Relaxed surfaces of Fe3Ge (Fm-3m)

Miller indices refer to the conventional cell with roughly a = 5.8 Å. A slab's termination, or an adsorbate's site, needn't be the most stable one. Unless it was free, the lattice is the bulk crystal's, which may come from another functional.

A (110) slab (15 Fe and 5 Ge atoms, net moment 33.6 μB), relaxed in RPBE:
20
Lattice="4.0937 0 0 0 5.7894 0 0 0 22.3274" pbc="T T F"
Ge 0 2.895 6.872
Fe 0 0 7.084
Fe 2.047 1.477 7.116
Fe 2.047 4.312 7.116
Ge 2.047 0 9.14
Fe 0 1.463 9.064
Fe 0 4.327 9.064
Fe 2.047 2.895 9.157
Fe 0 0 11.164
Fe 2.047 1.44 11.164
Ge 0 2.895 11.164
Fe 2.047 4.35 11.164
Ge 2.047 0 13.187
Fe 2.047 2.895 13.17
Fe 0 1.463 13.264
Fe 0 4.327 13.264
Fe 0 0 15.243
Fe 2.047 1.477 15.211
Fe 2.047 4.312 15.211
Ge 0 2.895 15.456

A (110) slab with N added as an adsorbate (30 Fe, 10 Ge and 1 N atoms, net moment 65.3 μB), relaxed in RPBE with the first 24 atoms held:
41
Lattice="4.0937 5.7894 0 -4.0937 5.7894 0 0 0 22.3274" pbc="T T F"
Ge 0 2.895 5.622
Ge 0 8.684 5.622
Fe 0 0 5.834
Fe 0 5.789 5.834
Fe -2.047 4.312 5.866
Fe 2.047 4.312 5.866
Fe -2.047 7.266 5.866
Fe 2.047 7.266 5.866
Fe 0 1.463 7.814
Fe 0 4.327 7.814
Fe 0 7.252 7.814
Fe 0 10.116 7.814
Fe -2.047 2.895 7.907
Fe 2.047 2.895 7.907
Ge -2.047 5.789 7.89
Ge 2.047 5.789 7.89
Fe 0 0 9.914
Ge 0 2.895 9.914
Fe -2.047 4.35 9.914
Fe 2.047 4.35 9.914
Fe 0 5.789 9.914
Fe -2.047 7.229 9.914
Fe 2.047 7.229 9.914
Ge 0 8.684 9.914
Fe 2.049 2.938 11.936
Ge -2.045 5.79 11.906
Ge 2.047 5.789 11.908
Fe 2.049 8.641 11.936
Fe 0.027 1.436 12.034
Fe -0.024 4.353 12.034
Fe -0.024 7.226 12.034
Fe 0.027 10.143 12.034
Fe -2.041 4.149 14.022
Fe 2.052 4.425 13.983
Fe 2.052 7.154 13.983
Fe -2.041 7.428 14.021
Fe -3.99 5.789 14.074
Fe -0.093 5.789 14.072
Ge 0.007 2.894 14.164
Ge 0.005 8.684 14.165
N -2.041 5.789 14.729

A (110) slab with O added as an adsorbate (30 Fe, 10 Ge and 1 O atoms, net moment 67.1 μB), relaxed in RPBE with the first 24 atoms held:
41
Lattice="4.0937 5.7894 0 -4.0937 5.7894 0 0 0 22.3274" pbc="T T F"
Ge 0 2.895 5.622
Ge 0 8.684 5.622
Fe 0 0 5.834
Fe 0 5.789 5.834
Fe -2.047 4.312 5.866
Fe 2.047 4.312 5.866
Fe -2.047 7.266 5.866
Fe 2.047 7.266 5.866
Fe 0 1.463 7.814
Fe 0 4.327 7.814
Fe 0 7.252 7.814
Fe 0 10.116 7.814
Fe -2.047 2.895 7.907
Fe 2.047 2.895 7.907
Ge -2.047 5.789 7.89
Ge 2.047 5.789 7.89
Fe 0 0 9.914
Ge 0 2.895 9.914
Fe -2.047 4.35 9.914
Fe 2.047 4.35 9.914
Fe 0 5.789 9.914
Fe -2.047 7.229 9.914
Fe 2.047 7.229 9.914
Ge 0 8.684 9.914
Fe 2.038 2.913 11.931
Ge -2.059 5.789 11.922
Ge 2.042 5.789 11.917
Fe 2.038 8.666 11.931
Fe 0 1.446 12.02
Fe -0.019 4.35 12.023
Fe -0.019 7.229 12.023
Fe 0 10.133 12.02
Fe -2.086 4.199 14.014
Fe 2.006 4.375 13.96
Fe 2.006 7.204 13.96
Fe -2.086 7.38 14.014
Fe -4.083 5.789 14.052
Fe -0.086 5.789 14.06
Ge -0.042 2.897 14.161
Ge -0.042 8.682 14.161
O -2.104 5.789 15.04

A (110) slab (30 Fe and 10 Ge atoms, net moment 67.1 μB), relaxed in RPBE with the first 24 atoms held:
40
Lattice="4.0937 5.7894 0 -4.0937 5.7894 0 0 0 22.3274" pbc="T T F"
Ge 0 2.895 5.622
Ge 0 8.684 5.622
Fe 0 0 5.834
Fe 0 5.789 5.834
Fe -2.047 4.312 5.866
Fe 2.047 4.312 5.866
Fe -2.047 7.266 5.866
Fe 2.047 7.266 5.866
Fe 0 1.463 7.814
Fe 0 4.327 7.814
Fe 0 7.252 7.814
Fe 0 10.116 7.814
Fe -2.047 2.895 7.907
Fe 2.047 2.895 7.907
Ge -2.047 5.789 7.89
Ge 2.047 5.789 7.89
Fe 0 0 9.914
Ge 0 2.895 9.914
Fe -2.047 4.35 9.914
Fe 2.047 4.35 9.914
Fe 0 5.789 9.914
Fe -2.047 7.229 9.914
Fe 2.047 7.229 9.914
Ge 0 8.684 9.914
Fe 2.047 2.898 11.922
Ge -2.047 5.789 11.946
Ge 2.047 5.789 11.931
Fe 2.047 8.681 11.922
Fe 0.001 1.462 12.015
Fe -0.001 4.328 12.015
Fe -0.001 7.251 12.015
Fe 0.001 10.117 12.015
Fe -2.047 4.295 13.966
Fe 2.047 4.327 13.962
Fe -4.08 5.789 13.994
Fe -0.014 5.789 13.994
Fe -2.047 7.283 13.966
Fe 2.047 7.252 13.962
Ge 0 2.895 14.204
Ge 0 8.684 14.204
